Relaxed structures: Ge/Si0.46875Ge0.53125 on Si0.875Ge0.125(001)

Each layer is strained to the substrate's lattice, and an alloy is one quasirandom cell.

Bulk Ge, strained in its (001) plane (Ge), relaxed in r2SCAN+rVV10:
{"group": "I4_1/amd", "origin": 2, "cell": {"a": 3.86, "c": 5.791}, "sites": [["Ge", "4a", 0, 0.25, 0.875]]}

Bulk Si0.46875Ge0.53125, strained in its (001) plane (17 Ge and 15 Si atoms), relaxed in r2SCAN+rVV10:
32
Lattice="7.7202 0 0 0 7.7202 0 0 0 11.2009" pbc="T T T"
Ge 3.895 0.012 0.665
Ge 7.684 0.014 0.724
Ge 0.026 3.847 0.724
Ge 3.834 3.85 0.665
Ge 1.945 0.003 2.105
Si 5.771 0.029 2.127
Ge 5.773 3.831 2.128
Si 1.947 3.855 2.105
Si 5.759 1.902 3.522
Ge 1.96 1.96 3.521
Ge 1.961 5.759 3.523
Ge 5.76 5.821 3.523
Si 3.884 1.929 4.92
Ge 7.693 1.929 4.92
Ge 0 5.79 4.957
Si 3.861 5.79 4.952
Si 0.025 0.012 6.332
Si 3.837 0.011 6.28
Si 3.892 3.849 6.279
Si 7.689 3.847 6.332
Si 1.946 0.03 7.675
Ge 5.777 0.026 7.68
Ge 1.945 3.83 7.674
Si 5.775 3.834 7.68
Si 1.96 1.903 9.079
Si 5.761 1.957 9.079
Ge 1.961 5.821 9.079
Ge 5.759 5.76 9.079
Ge 0 1.93 10.445
Si 3.86 1.931 10.448
Si 3.864 5.791 10.496
Ge 7.716 5.791 10.498

A superlattice of the two layers (76 Ge and 20 Si atoms), relaxed in r2SCAN:
96
Lattice="7.7202 0 0 0 7.7202 0 0 0 34.1742" pbc="T T T"
Ge 3.859 0.002 0.71
Ge 3.871 3.857 0.709
Ge 0.002 0.003 0.75
Ge 7.71 3.855 0.75
Ge 1.94 0.005 2.179
Ge 1.94 3.854 2.168
Ge 5.781 3.861 2.189
Ge 5.782 7.719 2.178
Ge 1.937 1.933 3.625
Ge 5.784 1.927 3.626
Ge 1.936 5.787 3.615
Ge 5.785 5.792 3.627
Ge 0 1.93 5.065
Ge 3.86 1.93 5.077
Ge 0.003 5.79 5.063
Ge 3.857 5.79 5.074
Ge 0.002 -0.001 6.513
Ge 0.001 3.861 6.513
Ge 3.86 3.861 6.52
Ge 3.859 7.719 6.52
Ge 1.929 0 7.963
Ge 5.792 -0.001 7.962
Ge 1.929 3.86 7.963
Ge 5.792 3.861 7.962
Ge 1.929 1.93 9.409
Ge 5.791 1.931 9.409
Ge 1.929 5.791 9.409
Ge 5.791 5.79 9.409
Ge 0.001 1.93 10.855
Ge 3.859 1.93 10.856
Ge 0 5.79 10.855
Ge 3.86 5.79 10.855
Ge 3.862 0 12.303
Ge 7.718 0 12.3
Ge 0.004 3.861 12.3
Ge 3.856 3.861 12.303
Ge 5.792 3.86 13.741
Ge 1.928 7.718 13.745
Ge 5.792 0.001 13.752
Ge 1.928 3.863 13.757
Ge 1.927 1.924 15.193
Ge 5.793 1.937 15.192
Ge 1.927 5.797 15.204
Ge 5.793 5.784 15.19
Ge -0.001 1.931 16.644
Ge 3.86 1.931 16.631
Ge 3.867 5.791 16.637
Ge 7.713 5.791 16.65
Ge 3.89 0.003 18.081
Ge 7.687 0.004 18.098
Ge 0.019 3.859 18.098
Ge 3.84 3.859 18.081
Si 5.781 0.024 19.514
Ge 5.782 3.838 19.524
Si 1.937 3.863 19.489
Ge 1.936 7.717 19.499
Si 5.766 1.901 20.905
Ge 1.955 1.962 20.902
Ge 1.955 5.757 20.917
Ge 5.765 5.824 20.918
Si 3.884 1.929 22.294
Ge 7.694 1.929 22.306
Si 3.861 5.79 22.335
Ge 0 5.79 22.35
Si 0.025 0.014 23.715
Si 3.836 0.012 23.656
Si 3.892 3.847 23.655
Si 7.689 3.845 23.715
Si 1.947 0.031 25.049
Ge 1.946 3.829 25.049
Ge 5.775 0.026 25.054
Si 5.774 3.832 25.054
Si 1.96 1.903 26.448
Si 5.761 1.957 26.448
Ge 1.961 5.822 26.45
Ge 5.759 5.758 26.449
Ge 0 1.93 27.813
Si 3.86 1.93 27.812
Si 3.864 5.79 27.862
Ge 7.716 5.79 27.868
Ge 3.897 0.013 29.226
Ge 3.831 3.847 29.226
Ge 7.681 0.016 29.292
Ge 0.029 3.845 29.292
Ge 1.948 0.006 30.662
Si 5.768 0.032 30.694
Ge 5.77 3.827 30.684
Si 1.951 3.851 30.673
Si 5.755 1.907 32.088
Ge 1.966 1.954 32.09
Ge 1.966 5.764 32.076
Ge 5.755 5.815 32.076
Si 3.886 1.929 33.489
Ge 7.693 1.929 33.471
Ge 0 5.789 33.487
Si 3.861 5.789 33.502
